Relaxed point defects in Cd2ZnMgS4 (I-4)

Each is one defect in a periodic cell, named by the atoms that it adds and removes. Nearby atoms may have rearranged, and its site needn't be the most stable one. Unless it was free, the lattice is the bulk crystal's, which may come from another functional.

S in place of one Zn atom (Cd12Mg6S25Zn5, charge +4), loosely relaxed in r2SCAN+rVV10:
48
Lattice="2.8432 -8.5296 -5.6479 2.8432 8.5296 -5.6479 8.5296 -2.8432 5.6479" pbc="T T T"
Cd 5.539 -2.934 -8.551
S 4.329 -4.443 -6.999
S 6.901 -1.204 -6.802
S 4.527 1.174 -6.83
Zn 5.716 -5.736 -5.639
Zn 11.43 -0.056 -5.638
S 5.688 -0.005 -5.643
Cd 8.723 -3.068 -5.435
S 4.481 -1.194 -4.478
S 6.875 1.189 -4.476
S 4.392 -7.122 -4.307
S 6.943 -4.33 -4.25
S 12.687 -4.323 -4.35
S 4.407 4.368 -4.29
S 10.166 -1.422 -4.22
Cd 3.05 -5.573 -2.954
Mg 5.715 -8.431 -2.816
Cd 8.522 -5.731 -2.814
Mg 11.392 -3.001 -2.84
Mg 5.771 -2.83 -2.8
Mg 5.559 2.885 -2.798
Cd 8.618 -0.185 -2.717
Cd 2.732 0.178 -2.731
S 1.51 -1.566 -1.463
S 9.847 1.585 -1.476
S 7.141 4.1 -1.455
S 9.92 -9.826 -1.381
S 9.873 -4.116 -1.361
S 4.217 -4.049 -1.389
S 7.173 -7.28 -1.313
S 7.093 -1.52 -1.32
S 4.265 1.522 -1.344
Cd 11.174 -5.871 -0.188
Cd 5.865 -5.5 -0.203
Zn 8.483 -2.84 0.009
Zn 2.846 -2.748 -0.009
Zn 8.481 2.827 -0.037
Cd 5.662 -0.002 0.14
Cd 11.179 0.247 0.15
S 9.812 -1.448 1.318
S 9.814 -7.211 1.434
S 7.219 -4.192 1.401
S 7.26 1.485 1.395
S 4.059 -1.461 1.455
Mg 8.529 -5.668 2.782
Cd 5.679 -2.802 2.834
Mg 8.511 -0.018 2.817
Cd 8.55 -2.873 5.555

S in place of one Zn atom (Cd12Mg6S25Zn5, charge +3, atomic moments summing to 0.7 μB), loosely relaxed in r2SCAN+rVV10:
48
Lattice="2.8432 -8.5296 -5.6479 2.8432 8.5296 -5.6479 8.5296 -2.8432 5.6479" pbc="T T T"
Cd 5.602 -2.907 -8.519
S 4.32 -4.424 -7.009
S 7.032 -1.292 -6.937
S 4.423 1.25 -6.894
Zn 5.698 -5.709 -5.639
S 5.681 -0.01 -5.644
Cd 8.658 -2.984 -5.521
S 4.392 -1.278 -4.357
S 6.918 1.285 -4.393
S 4.394 -7.101 -4.292
S 6.959 -4.32 -4.262
S 12.687 -4.321 -4.315
S 4.413 4.34 -4.28
S 10.147 -1.402 -4.239
Cd 2.975 -5.623 -2.902
Mg 5.723 -8.463 -2.835
Cd 8.528 -5.711 -2.82
Mg 11.382 -2.957 -2.836
Mg 5.745 -2.84 -2.813
Cd 8.591 -0.125 -2.757
Mg 5.596 2.862 -2.795
Cd 2.742 0.127 -2.749
S 9.92 -9.826 -1.381
S 4.212 -4.074 -1.39
S 9.886 -4.121 -1.363
S 1.486 -1.568 -1.426
S 9.872 1.567 -1.439
S 7.156 4.1 -1.433
S 7.169 -7.266 -1.338
S 7.107 -1.526 -1.35
S 4.237 1.533 -1.349
Cd 11.252 -5.799 -0.116
Cd 5.796 -5.568 -0.142
Zn 8.574 -8.564 -0.003
Zn 2.844 -2.785 -0.006
Zn 8.489 -2.841 -0.008
Zn 8.506 2.832 -0.015
Cd 5.67 0.002 0.092
Cd 11.249 0.154 0.114
S 9.796 -1.456 1.335
S 9.819 -7.192 1.417
S 7.222 -4.207 1.383
S 4.09 -1.472 1.422
S 7.25 1.481 1.386
Mg 8.525 -5.674 2.793
Cd 5.689 -2.817 2.831
Mg 8.511 -0.004 2.819
Cd 8.541 -2.859 5.593

Mg in place of one S atom (Cd12Mg7S23Zn6, charge +2), relaxed in r2SCAN+rVV10:
48
Lattice="2.8432 -8.5296 -5.6479 2.8432 8.5296 -5.6479 8.5296 -2.8432 5.6479" pbc="T T T"
Cd 5.915 0.057 -10.769
Cd 5.766 -2.797 -8.559
Cd 5.971 2.227 -8.464
Mg 8.626 -0.207 -8.349
S 4.261 -4.379 -7.015
S 7.036 -1.333 -6.962
S 4.291 1.181 -6.94
Zn 6.104 -5.34 -5.993
Zn 11.299 0.058 -5.657
Zn 5.685 5.568 -5.679
Cd 8.611 -2.818 -5.596
Cd 2.877 2.828 -5.641
Cd 8.535 2.857 -5.598
Mg 2.955 -5.698 -5.508
Zn 5.675 -0.032 -5.536
S 7.037 1.326 -4.255
S 6.995 -4.29 -4.246
S 12.646 -4.343 -4.24
S 10.137 -1.353 -4.248
S 4.424 4.243 -4.227
S 4.395 -1.383 -4.146
Cd 8.561 -5.75 -2.869
Mg 5.62 -2.931 -2.75
Mg 11.37 -2.865 -2.806
Cd 8.541 -0.052 -2.769
Cd 2.759 -0.027 -2.757
Mg 5.783 2.802 -2.83
Mg 11.457 2.853 -2.713
S 4.131 -4.336 -1.452
S 7.115 -7.224 -1.418
S 9.829 -4.123 -1.431
S 7.115 -1.609 -1.372
S 4.263 1.516 -1.405
S 9.955 1.519 -1.377
S 7.18 4.152 -1.362
S 10 -9.802 -1.307
S 1.44 -1.483 -1.176
Zn 8.585 2.836 -0.06
Zn 8.489 -2.862 0.002
Cd 5.713 -0.04 0.013
Cd 11.296 -5.416 0.072
S 9.845 -1.518 1.338
S 7.261 1.469 1.313
S 9.931 -7.197 1.402
S 7.305 -4.28 1.42
S 4.143 -1.527 1.352
Mg 8.519 -0.047 2.662
Cd 5.739 -2.894 2.813

Mg in place of one S atom (Cd12Mg7S23Zn6, charge +4), relaxed in r2SCAN+rVV10:
48
Lattice="2.8432 -8.5296 -5.6479 2.8432 8.5296 -5.6479 8.5296 -2.8432 5.6479" pbc="T T T"
Cd 5.673 -2.932 -8.77
Cd 5.388 3.056 -8.071
Mg 8.844 -0.487 -7.97
S 4.294 -4.352 -6.972
S 4.274 1.164 -7.013
S 6.931 -1.506 -6.945
Mg 5.893 -5.801 -5.899
Zn 5.601 -2.905 -5.63
Zn 11.359 -0.054 -5.626
Zn 5.678 0.088 -5.587
Zn 5.657 5.586 -5.557
Cd 8.712 -3.031 -5.533
Cd 8.549 2.802 -5.525
S 12.543 -4.391 -4.287
S 4.392 -1.478 -4.281
S 10.063 -1.397 -4.271
S 7.036 1.279 -4.255
S 4.403 4.129 -4.288
S 6.858 -4.357 -4.233
Mg 11.332 -2.876 -2.855
Mg 5.721 2.705 -2.85
Cd 8.496 5.627 -2.893
Cd 2.68 -0.098 -2.787
Cd 8.523 -0.084 -2.755
Mg 11.323 2.711 -2.834
Cd 8.595 -5.793 -2.738
Mg 5.647 -2.846 -2.631
S 4.326 1.252 -1.484
S 9.867 -9.824 -1.404
S 9.833 -4.101 -1.406
S 1.452 -1.716 -1.355
S 7.147 4.046 -1.425
S 7.14 -7.235 -1.318
S 4.248 -4.19 -1.261
S 7.169 -1.613 -1.313
S 9.906 1.463 -1.347
Cd 10.97 5.288 -0.401
Zn 8.477 2.721 -0.052
Cd 11.101 -5.64 0.03
Cd 11.302 -0.123 0.017
Zn 8.49 -2.892 0.055
Cd 5.743 -0.135 0.101
S 9.829 -7.263 1.389
S 7.264 -4.274 1.434
S 4.037 -1.482 1.396
S 9.784 -1.531 1.422
S 7.204 1.434 1.388
Mg 8.492 -0.035 2.791

Mg in place of one S atom (Cd12Mg7S23Zn6, charge -2), relaxed in r2SCAN+rVV10:
48
Lattice="2.8432 -8.5296 -5.6479 2.8432 8.5296 -5.6479 8.5296 -2.8432 5.6479" pbc="T T T"
Cd 5.706 0.375 -10.531
Cd 5.577 -2.88 -8.31
S 7.095 -1.159 -7.188
S 4.239 1.377 -6.971
S 4.419 -4.625 -6.841
Zn 5.713 0.056 -5.773
Cd 8.507 -2.679 -5.722
Zn 5.69 5.688 -5.641
Zn 5.404 -5.856 -4.746
S 4.577 -1.562 -4.51
S 7.109 -4.189 -4.274
S 10.099 -1.357 -4.252
S 7.011 1.395 -4.331
S 4.347 4.379 -4.226
S 12.512 -4.408 -4.14
Cd 2.969 -0.162 -3.297
Mg 5.301 -7.991 -3.078
Cd 3.136 -5.884 -3.068
Mg 5.687 2.843 -2.899
Cd 8.502 -5.681 -2.822
Mg 5.717 -2.886 -2.799
Cd 8.532 0.029 -2.838
Mg 11.342 -2.83 -2.741
S 4.374 1.244 -1.679
S 1.654 -1.565 -1.583
S 7.089 -7.257 -1.433
S 7.212 -1.578 -1.381
S 9.863 1.629 -1.371
S 7.088 4.156 -1.398
S 9.893 -9.876 -1.275
S 9.911 -4.182 -1.296
S 4.223 -4.089 -1.317
Mg 2.598 0.297 -0.269
Cd 5.725 -5.652 -0.052
Zn 8.516 -8.483 -0.022
Cd 11.361 -5.876 -0.039
Zn 8.524 -2.878 0.032
Cd 5.78 -0.046 0.022
Cd 11.338 0.083 0.015
Zn 8.441 2.869 0.034
S 9.756 -7.151 1.42
S 7.177 -4.165 1.428
S 9.788 -1.444 1.372
S 3.996 -1.3 1.388
S 7.255 1.404 1.449
Mg 8.521 -5.636 2.823
Cd 5.614 -2.727 2.852
Mg 8.543 -0.06 2.971

Mg in place of one S atom (Cd12Mg7S23Zn6, charge -4), relaxed in r2SCAN+rVV10:
48
Lattice="2.8432 -8.5296 -5.6479 2.8432 8.5296 -5.6479 8.5296 -2.8432 5.6479" pbc="T T T"
Cd 5.522 -2.571 -8.645
Cd 6.016 2.467 -8.267
S 4.526 -4.474 -7.505
S 7.094 -1.233 -7.117
S 4.112 1.306 -6.833
Zn 5.664 -0.025 -5.72
Cd 8.459 -2.792 -5.641
Cd 3.553 -4.164 -5.14
Cd 2.892 -7.642 -4.961
S 4.529 -1.686 -4.554
S 12.507 -4.087 -4.441
Zn 5.163 -5.985 -4.301
S 6.969 1.413 -4.342
S 4.363 4.444 -4.326
S 7.182 -4.395 -4.237
S 10.063 -1.379 -4.241
Cd 2.86 -0.332 -3.374
Mg 5.726 -3.006 -2.92
Cd 8.519 0.051 -2.863
Mg 5.599 2.884 -2.942
Mg 5.458 -8.096 -2.829
Cd 8.638 -5.68 -2.668
Mg 11.283 -2.88 -2.725
S 4.395 1.122 -1.835
S 7.214 -1.646 -1.477
S 1.508 -1.372 -1.454
S 7.047 4.194 -1.501
S 9.826 -9.693 -1.416
S 9.819 1.659 -1.367
S 7.18 -7.228 -1.268
S 4.239 -3.967 -1.254
S 10.09 -4.307 -1.19
Mg 2.64 0.616 -0.275
Zn 8.589 -2.971 -0.129
Cd 5.788 -0.108 -0.085
Cd 5.696 -5.621 -0.04
Zn 2.804 -2.718 -0.041
Zn 8.405 2.958 -0.009
Zn 8.577 -8.435 0.13
Cd 11.242 0.118 0.095
S 9.718 -1.52 1.308
S 7.169 1.461 1.289
S 7.171 -4.106 1.4
S 3.986 -1.238 1.361
S 9.695 -7.134 1.624
Cd 5.595 -2.667 2.808
Mg 8.486 0.029 2.755
Mg 8.483 -5.544 2.859

Mg in place of one S atom (Cd12Mg7S23Zn6, charge +3, atomic moments summing to 0.3 μB), relaxed in r2SCAN+rVV10:
48
Lattice="2.8432 -8.5296 -5.6479 2.8432 8.5296 -5.6479 8.5296 -2.8432 5.6479" pbc="T T T"
Cd 5.771 -2.831 -8.533
Mg 8.688 -0.235 -8.202
Cd 5.594 2.9 -8.088
S 4.256 -4.447 -6.977
S 7.03 -1.365 -6.944
S 4.3 1.186 -6.946
Zn 6.104 -5.388 -5.954
Cd 2.872 -2.602 -5.652
Cd 8.586 -2.87 -5.571
Zn 11.278 0.018 -5.627
Cd 2.845 2.818 -5.619
Zn 5.71 5.645 -5.567
Zn 5.725 -0.018 -5.55
Cd 8.586 2.837 -5.546
Mg 3.014 -5.873 -5.43
S 7.036 1.351 -4.254
S 12.588 -4.419 -4.195
S 6.989 -4.332 -4.213
S 4.433 -1.374 -4.192
S 10.109 -1.365 -4.248
S 4.423 4.248 -4.241
Cd 8.515 5.597 -2.899
Cd 8.598 -5.738 -2.848
Mg 5.702 -2.848 -2.785
Mg 11.366 -2.839 -2.819
Cd 2.829 0.002 -2.826
Cd 8.547 -0.016 -2.772
Mg 5.768 2.808 -2.824
S 7.169 -7.199 -1.367
S 9.877 -4.125 -1.419
S 1.543 -1.604 -1.356
S 7.169 -1.575 -1.366
S 4.273 1.501 -1.4
S 9.976 1.533 -1.383
S 7.18 4.141 -1.356
S 9.964 -9.81 -1.336
S 4.297 -4.129 -1.287
Zn 8.54 2.776 -0.06
Cd 11.186 5.322 -0.119
Zn 8.529 -2.855 -0.021
Cd 5.729 -0.044 -0.001
S 9.96 -7.2 1.343
S 9.842 -1.518 1.348
S 7.251 1.444 1.331
S 7.331 -4.239 1.417
S 4.136 -1.442 1.396
Mg 8.538 -0.041 2.669
Mg 8.591 -5.723 2.838

Mg in place of one S atom (Cd12Mg7S23Zn6, charge +1, atomic moments summing to 0.5 μB), relaxed in r2SCAN+rVV10:
48
Lattice="2.8432 -8.5296 -5.6479 2.8432 8.5296 -5.6479 8.5296 -2.8432 5.6479" pbc="T T T"
Cd 5.873 -0.081 -10.984
Cd 5.737 -2.826 -8.496
Mg 8.451 0.069 -8.398
Cd 6.388 2.147 -8.332
S 4.234 -4.442 -6.952
S 7.059 -1.342 -6.97
S 4.362 1.245 -7.009
Zn 6.064 -5.397 -5.899
Cd 2.92 2.826 -5.687
Cd 8.626 -2.819 -5.62
Zn 5.676 -0.027 -5.594
Zn 5.679 5.636 -5.623
Mg 2.967 -5.903 -5.433
S 7.024 1.337 -4.268
S 12.628 -4.401 -4.234
S 7.01 -4.27 -4.226
S 4.399 -1.368 -4.184
S 10.144 -1.367 -4.247
S 4.403 4.256 -4.213
Cd 8.557 -5.733 -2.814
Mg 11.425 -2.847 -2.809
Cd 8.533 -0.05 -2.796
Cd 2.754 -0.027 -2.78
Mg 5.757 2.795 -2.833
Mg 11.441 2.768 -2.807
Mg 5.624 -2.887 -2.748
S 9.904 -9.764 -1.406
S 7.137 -7.201 -1.352
S 4.165 -4.19 -1.351
S 9.877 -4.104 -1.409
S 7.127 -1.585 -1.357
S 4.244 1.511 -1.393
S 9.942 1.509 -1.39
S 7.179 4.13 -1.38
S 1.449 -1.599 -1.319
Zn 8.558 2.8 -0.052
Zn 8.48 -8.471 -0.001
Cd 5.693 -5.633 0.049
Zn 8.508 -2.854 0.011
Cd 5.671 -0.066 0.04
Cd 11.292 -5.496 0.093
S 9.858 -1.478 1.329
S 7.217 1.467 1.323
S 9.979 -7.266 1.412
S 7.294 -4.24 1.439
S 4.029 -1.411 1.42
Mg 8.503 -0.033 2.669
Cd 5.658 -2.841 2.78

Mg in place of one S atom (Cd12Mg7S23Zn6, charge -1, atomic moments summing to 0.4 μB), loosely relaxed in r2SCAN+rVV10:
48
Lattice="2.8432 -8.5296 -5.6479 2.8432 8.5296 -5.6479 8.5296 -2.8432 5.6479" pbc="T T T"
Cd 5.569 0.294 -10.585
Cd 5.607 -2.918 -8.326
S 7.084 -1.173 -7.173
S 4.294 1.356 -7.033
S 4.451 -4.638 -6.818
Cd 8.543 -2.674 -5.737
Zn 5.705 0.04 -5.744
Zn 5.651 5.647 -5.719
Zn 5.545 -5.786 -4.72
S 4.541 -1.525 -4.455
S 10.119 -1.358 -4.254
S 6.986 1.394 -4.316
S 4.352 4.354 -4.258
S 7.15 -4.142 -4.226
S 12.502 -4.457 -4.132
Cd 3.077 -5.96 -3.163
Cd 2.934 -0.138 -3.225
Mg 5.417 -8.061 -2.974
Cd 8.536 0.027 -2.853
Mg 5.658 2.836 -2.883
Cd 8.536 -5.679 -2.797
Mg 5.718 -2.847 -2.78
Mg 11.337 -2.852 -2.748
S 4.299 1.309 -1.585
S 1.543 -1.484 -1.495
S 7.114 -7.225 -1.379
S 4.171 -4.15 -1.431
S 7.21 -1.557 -1.372
S 9.876 1.619 -1.392
S 7.085 4.15 -1.409
S 9.878 -9.858 -1.321
S 9.922 -4.172 -1.28
Mg 2.573 0.324 -0.185
Cd 11.401 -5.852 -0.06
Zn 8.543 -8.484 -0.005
Cd 5.675 -5.627 -0.036
Zn 8.534 -2.856 0.033
Cd 5.786 -0.026 0.018
Cd 11.369 0.058 -0.043
Zn 8.443 2.841 0.004
S 3.951 -1.307 1.325
S 9.819 -7.152 1.424
S 7.169 -4.156 1.406
S 9.816 -1.423 1.352
S 7.254 1.411 1.449
Mg 8.519 -5.634 2.805
Cd 5.601 -2.736 2.837
Mg 8.57 -0.044 2.955

Mg in place of one S atom (Cd12Mg7S23Zn6, charge -3, atomic moments summing to 0.4 μB), relaxed in r2SCAN+rVV10:
48
Lattice="2.8432 -8.5296 -5.6479 2.8432 8.5296 -5.6479 8.5296 -2.8432 5.6479" pbc="T T T"
Cd 5.67 0.675 -10.572
Cd 5.511 -2.714 -8.526
S 4.567 -4.637 -7.311
S 7.086 -1.206 -7.168
S 4.202 1.336 -6.938
Cd 8.465 -2.746 -5.675
Zn 5.693 0.004 -5.75
Cd 3.473 -3.958 -5.141
S 4.556 -1.635 -4.527
Zn 5.207 -5.899 -4.349
S 12.504 -4.222 -4.339
S 10.08 -1.382 -4.251
S 6.976 1.404 -4.34
S 4.351 4.417 -4.299
S 7.158 -4.312 -4.241
Cd 2.879 -0.293 -3.339
Mg 5.464 -8.119 -2.931
Cd 2.992 -5.846 -2.886
Mg 5.744 -2.941 -2.853
Cd 8.527 0.04 -2.866
Mg 5.617 2.869 -2.923
Cd 8.618 -5.641 -2.697
Mg 11.285 -2.89 -2.72
S 4.401 1.139 -1.784
S 7.053 4.19 -1.472
S 9.853 -9.734 -1.369
S 7.242 -1.627 -1.434
S 1.534 -1.399 -1.45
S 9.833 1.644 -1.372
S 7.126 -7.214 -1.343
S 4.215 -4.03 -1.283
S 10.09 -4.312 -1.186
Mg 2.622 0.585 -0.263
Zn 8.614 -2.966 -0.1
Cd 5.806 -0.086 -0.055
Cd 5.703 -5.62 -0.014
Zn 2.809 -2.766 -0.026
Cd 11.301 0.089 0.033
Zn 8.403 2.921 -0.013
Zn 8.516 -8.447 0.053
S 9.767 -1.496 1.304
S 7.191 1.454 1.345
S 7.165 -4.087 1.403
S 3.995 -1.263 1.351
S 9.624 -7.064 1.509
Cd 5.598 -2.671 2.831
Mg 8.507 -0.004 2.795
Mg 8.462 -5.517 2.875

Cd in place of one S atom (Cd13Mg6S23Zn6, charge +4), relaxed in r2SCAN+rVV10:
48
Lattice="2.8432 -8.5296 -5.6479 2.8432 8.5296 -5.6479 8.5296 -2.8432 5.6479" pbc="T T T"
Cd 5.654 -2.897 -8.572
Mg 8.89 -0.556 -8.071
Cd 5.186 3.196 -8.139
S 4.23 -4.383 -7.057
S 6.999 -1.426 -6.99
S 4.311 1.237 -7.037
Zn 5.994 -5.313 -6.097
Cd 8.633 -2.86 -5.675
Cd 2.884 -2.735 -5.699
Zn 5.703 -0.015 -5.663
Zn 11.503 -0.174 -5.499
Zn 5.482 5.768 -5.526
Cd 8.514 2.833 -5.301
S 6.941 -4.328 -4.256
S 12.611 -4.338 -4.272
S 10.039 -1.366 -4.257
S 4.351 -1.302 -4.306
S 6.946 1.3 -4.251
S 4.377 4.225 -4.3
Mg 11.357 -2.836 -2.855
Mg 5.653 -2.636 -2.87
Cd 2.803 0.057 -2.88
Cd 8.469 5.615 -2.905
Cd 8.801 -5.716 -2.847
Cd 8.535 0.024 -2.755
Mg 5.682 2.791 -2.845
Cd 5.598 -5.77 -2.718
S 9.824 -9.814 -1.457
S 7.126 -7.2 -1.4
S 4.262 -4.135 -1.393
S 9.901 -4.085 -1.393
S 1.489 -1.57 -1.446
S 7.148 -1.547 -1.392
S 4.214 1.514 -1.381
S 9.965 1.569 -1.404
S 7.144 4.087 -1.398
Cd 11.004 5.352 -0.391
Zn 8.516 -2.816 -0.054
Cd 11.307 -0.06 -0.003
Cd 5.727 0.003 -0.026
Zn 8.551 2.796 -0.044
S 9.815 -7.082 1.249
S 4.129 -1.478 1.278
S 9.774 -1.487 1.343
S 7.285 1.411 1.309
S 7.278 -4.171 1.368
Mg 8.513 -5.684 2.755
Mg 8.53 -0.043 2.777

Cd in place of one S atom (Cd13Mg6S23Zn6, charge -2), loosely relaxed in r2SCAN+rVV10:
48
Lattice="2.8432 -8.5296 -5.6479 2.8432 8.5296 -5.6479 8.5296 -2.8432 5.6479" pbc="T T T"
Cd 5.735 -2.602 -8.666
Cd 6.03 2.221 -8.518
Mg 8.809 -0.123 -8.207
S 4.247 -4.2 -7.352
S 7.093 -1.3 -6.961
S 4.254 1.241 -6.916
Cd 8.502 -2.897 -5.563
Zn 5.672 -0.022 -5.585
Cd 3.334 -7.79 -5.541
Zn 11.465 -0.042 -5.377
S 12.791 -4.009 -4.44
S 4.39 -1.5 -4.324
S 7.08 1.344 -4.301
S 4.358 4.327 -4.32
Cd 5.603 -6.544 -4.177
S 6.896 -4.176 -4.107
S 10.024 -1.416 -4.115
Cd 2.71 -0.211 -2.994
Mg 5.821 2.935 -2.99
Mg 11.39 -2.914 -2.768
Cd 8.457 -5.631 -2.726
Mg 11.458 2.766 -2.737
Mg 5.648 -2.738 -2.635
Cd 8.404 -0.073 -2.639
S 4.332 1.439 -1.936
S 9.851 -9.724 -1.366
S 4.177 -4.221 -1.397
S 7.14 4.153 -1.352
S 9.905 -4.132 -1.253
S 1.413 -1.496 -1.277
S 9.878 1.562 -1.333
S 7.319 -7.245 -1.094
S 6.925 -1.381 -1.097
Zn 2.378 2.305 -1.062
Zn 2.833 -2.891 -0.081
Cd 11.336 -5.874 0.035
Cd 5.718 -5.629 -0.008
Zn 8.408 -2.792 -0.001
Cd 11.316 -0.02 0.052
Zn 8.616 2.976 0.06
Cd 4.989 0.523 0.392
S 7.151 1.66 1.313
S 7.325 -4.287 1.444
S 9.705 -1.435 1.411
S 4.096 -1.689 1.473
S 10.007 -7.306 1.627
Mg 8.325 0.113 2.717
Cd 5.803 -2.887 2.89

Cd in place of one S atom (Cd13Mg6S23Zn6, charge -4), relaxed in r2SCAN+rVV10:
48
Lattice="2.8432 -8.5296 -5.6479 2.8432 8.5296 -5.6479 8.5296 -2.8432 5.6479" pbc="T T T"
Cd 5.796 -2.356 -8.864
Mg 8.461 -0.018 -8.463
Cd 5.96 2.4 -8.467
S 4.218 -4.093 -7.614
S 7.088 -1.33 -6.915
S 4.233 1.219 -6.916
Zn 5.016 -6.037 -6.565
Cd 2.995 -3.158 -5.609
Cd 8.658 -2.828 -5.608
Zn 11.525 -0.087 -5.551
Zn 5.68 -0.043 -5.59
Cd 3.688 -8.153 -5.123
S 12.487 -4.118 -4.5
S 4.461 -1.54 -4.278
S 7.045 1.347 -4.289
S 4.344 4.358 -4.347
Cd 5.448 -6.074 -4.076
S 10.109 -1.341 -4.131
S 7.237 -4.031 -3.965
Cd 2.763 -0.2 -2.983
Mg 5.725 2.913 -2.997
Mg 11.335 -2.943 -2.767
Mg 11.452 2.728 -2.786
Cd 8.584 -5.731 -2.672
Cd 8.411 -0.111 -2.681
Mg 5.741 -2.773 -2.588
S 4.195 1.527 -1.865
S 1.485 -1.616 -1.4
S 9.855 1.544 -1.361
S 7.125 4.117 -1.441
S 10.061 -9.836 -1.307
S 4.244 -4.134 -1.254
S 7.241 -7.366 -1.216
S 9.992 -4.22 -1.182
S 7.017 -1.411 -1.091
Zn 8.464 -2.849 -0.052
Cd 5.765 -5.708 -0.02
Zn 2.904 -2.79 0.01
Cd 11.301 -0.005 0.047
Zn 8.421 2.833 0.048
Cd 4.539 0.738 0.588
S 7.006 1.445 1.232
S 7.333 -4.312 1.423
S 9.733 -1.481 1.374
S 9.945 -7.299 1.524
S 4.151 -1.672 1.586
Mg 8.314 0.044 2.672
Cd 5.882 -2.865 2.933

Cd in place of one S atom (Cd13Mg6S23Zn6, charge +1, atomic moments summing to 0.4 μB), relaxed in r2SCAN+rVV10:
48
Lattice="2.8432 -8.5296 -5.6479 2.8432 8.5296 -5.6479 8.5296 -2.8432 5.6479" pbc="T T T"
Cd 5.67 -2.825 -8.506
Mg 8.648 -0.064 -8.222
Cd 5.665 3.033 -8.197
S 4.307 -4.398 -6.981
S 7.035 -1.31 -6.991
S 4.333 1.294 -7.003
Zn 6.072 -5.295 -5.868
Cd 2.878 -2.778 -5.598
Cd 8.638 -2.772 -5.633
Zn 5.704 0.022 -5.612
Cd 8.558 2.856 -5.591
Zn 5.632 5.729 -5.585
Cd 4.291 -6.912 -4.505
S 12.568 -4.377 -4.252
S 7.002 1.38 -4.262
S 7.094 -4.205 -4.201
S 4.42 -1.335 -4.227
S 10.132 -1.332 -4.231
S 4.387 4.296 -4.244
Mg 11.364 2.783 -2.881
Cd 8.614 -5.686 -2.791
Mg 5.695 -2.793 -2.789
Mg 11.392 -2.829 -2.81
Cd 2.799 -0.004 -2.803
Cd 8.535 0.001 -2.794
Mg 5.704 2.83 -2.835
S 9.854 -9.845 -1.424
S 1.473 -1.657 -1.45
S 4.229 1.547 -1.351
S 9.917 1.557 -1.375
S 7.142 4.133 -1.384
S 7.227 -7.184 -1.298
S 9.941 -4.105 -1.344
S 7.169 -1.538 -1.344
S 4.3 -4.019 -1.234
Cd 11.241 5.483 -0.119
Zn 8.597 -8.549 0.024
Zn 8.543 -2.835 0.015
Cd 5.714 -0.011 0.043
Cd 11.36 0.006 0.013
Zn 8.49 2.797 -0.021
S 9.912 -7.186 1.377
S 7.262 -4.2 1.4
S 9.83 -1.457 1.386
S 4.051 -1.37 1.394
S 7.251 1.436 1.403
Cd 5.631 -2.843 2.762
Mg 8.534 -0.039 2.845

Cd in place of one S atom (Cd13Mg6S23Zn6, charge +3, atomic moments summing to 0.5 μB), relaxed in r2SCAN+rVV10:
48
Lattice="2.8432 -8.5296 -5.6479 2.8432 8.5296 -5.6479 8.5296 -2.8432 5.6479" pbc="T T T"
Cd 5.673 -2.89 -8.556
Cd 5.315 3.026 -8.267
Mg 8.743 -0.417 -8.181
S 4.256 -4.381 -7.037
S 6.991 -1.409 -6.967
S 4.28 1.233 -6.998
Zn 5.986 -5.353 -6.031
Cd 8.612 -2.847 -5.652
Cd 2.885 -2.75 -5.662
Zn 5.701 0.004 -5.629
Zn 11.386 -0.049 -5.596
Zn 5.613 5.686 -5.616
Cd 8.534 2.868 -5.449
S 12.613 -4.337 -4.253
S 10.059 -1.352 -4.263
S 4.389 -1.33 -4.266
S 6.982 1.346 -4.27
S 4.403 4.259 -4.298
S 6.957 -4.333 -4.213
Cd 5.322 -6.042 -3.083
Cd 2.816 0.039 -2.864
Cd 8.487 5.652 -2.872
Cd 8.724 -5.699 -2.815
Mg 11.347 -2.832 -2.842
Mg 5.682 -2.701 -2.816
Cd 8.536 0.028 -2.778
Mg 5.703 2.813 -2.85
S 9.845 -9.794 -1.413
S 7.112 -7.176 -1.41
S 4.272 -4.158 -1.404
S 9.911 -4.092 -1.367
S 1.498 -1.562 -1.409
S 7.169 -1.536 -1.368
S 4.239 1.521 -1.385
S 9.946 1.577 -1.39
S 7.144 4.108 -1.382
Cd 11.042 5.39 -0.333
Zn 8.523 -2.824 -0.012
Cd 5.731 0.005 0.002
Cd 11.324 -0.018 0.008
Zn 8.533 2.807 -0.028
S 9.818 -7.103 1.278
S 4.128 -1.475 1.3
S 7.273 -4.184 1.396
S 9.799 -1.471 1.362
S 7.275 1.436 1.352
Mg 8.536 -5.691 2.785
Mg 8.535 -0.035 2.799

Cd in place of one S atom (Cd13Mg6S23Zn6, charge -1, atomic moments summing to 0.5 μB), relaxed in r2SCAN+rVV10:
48
Lattice="2.8432 -8.5296 -5.6479 2.8432 8.5296 -5.6479 8.5296 -2.8432 5.6479" pbc="T T T"
Cd 5.697 -2.627 -8.628
Cd 5.828 2.464 -8.307
Mg 8.69 -0.062 -8.089
S 4.252 -4.239 -7.313
S 7.05 -1.337 -6.911
S 4.192 1.219 -6.831
Cd 3.24 -7.912 -5.666
Cd 8.462 -2.941 -5.524
Zn 5.662 -0.038 -5.547
Zn 11.477 -0.028 -5.444
S 12.812 -4.012 -4.441
S 4.411 -1.526 -4.273
S 7.038 1.353 -4.273
S 4.395 4.361 -4.261
S 6.852 -4.395 -4.221
S 10.058 -1.429 -4.191
Cd 5.211 -6.551 -4.062
Cd 2.801 -0.173 -2.925
Mg 5.789 2.92 -2.922
Cd 8.468 -5.684 -2.775
Mg 11.411 -2.891 -2.795
Mg 11.422 2.82 -2.765
Mg 5.689 -2.896 -2.727
Cd 8.523 -0.024 -2.743
S 4.337 1.47 -1.714
S 9.833 -9.712 -1.422
S 7.147 4.204 -1.378
S 9.927 -4.175 -1.326
S 4.181 -4.113 -1.277
S 1.414 -1.506 -1.315
S 7.102 -1.532 -1.283
S 9.896 1.579 -1.336
S 7.296 -7.206 -1.111
Zn 2.336 2.301 -0.943
Cd 11.345 -5.837 0.038
Cd 5.698 -5.627 0.037
Zn 2.819 -2.775 0.008
Zn 8.533 -2.85 0.014
Cd 5.572 0.102 0.029
Zn 8.622 3.019 0.009
Cd 11.32 0.044 0.101
S 7.188 1.624 1.277
S 7.281 -4.22 1.443
S 9.758 -1.452 1.431
S 4.07 -1.392 1.437
S 9.949 -7.252 1.592
Mg 8.37 0.098 2.714
Cd 5.695 -2.796 2.809
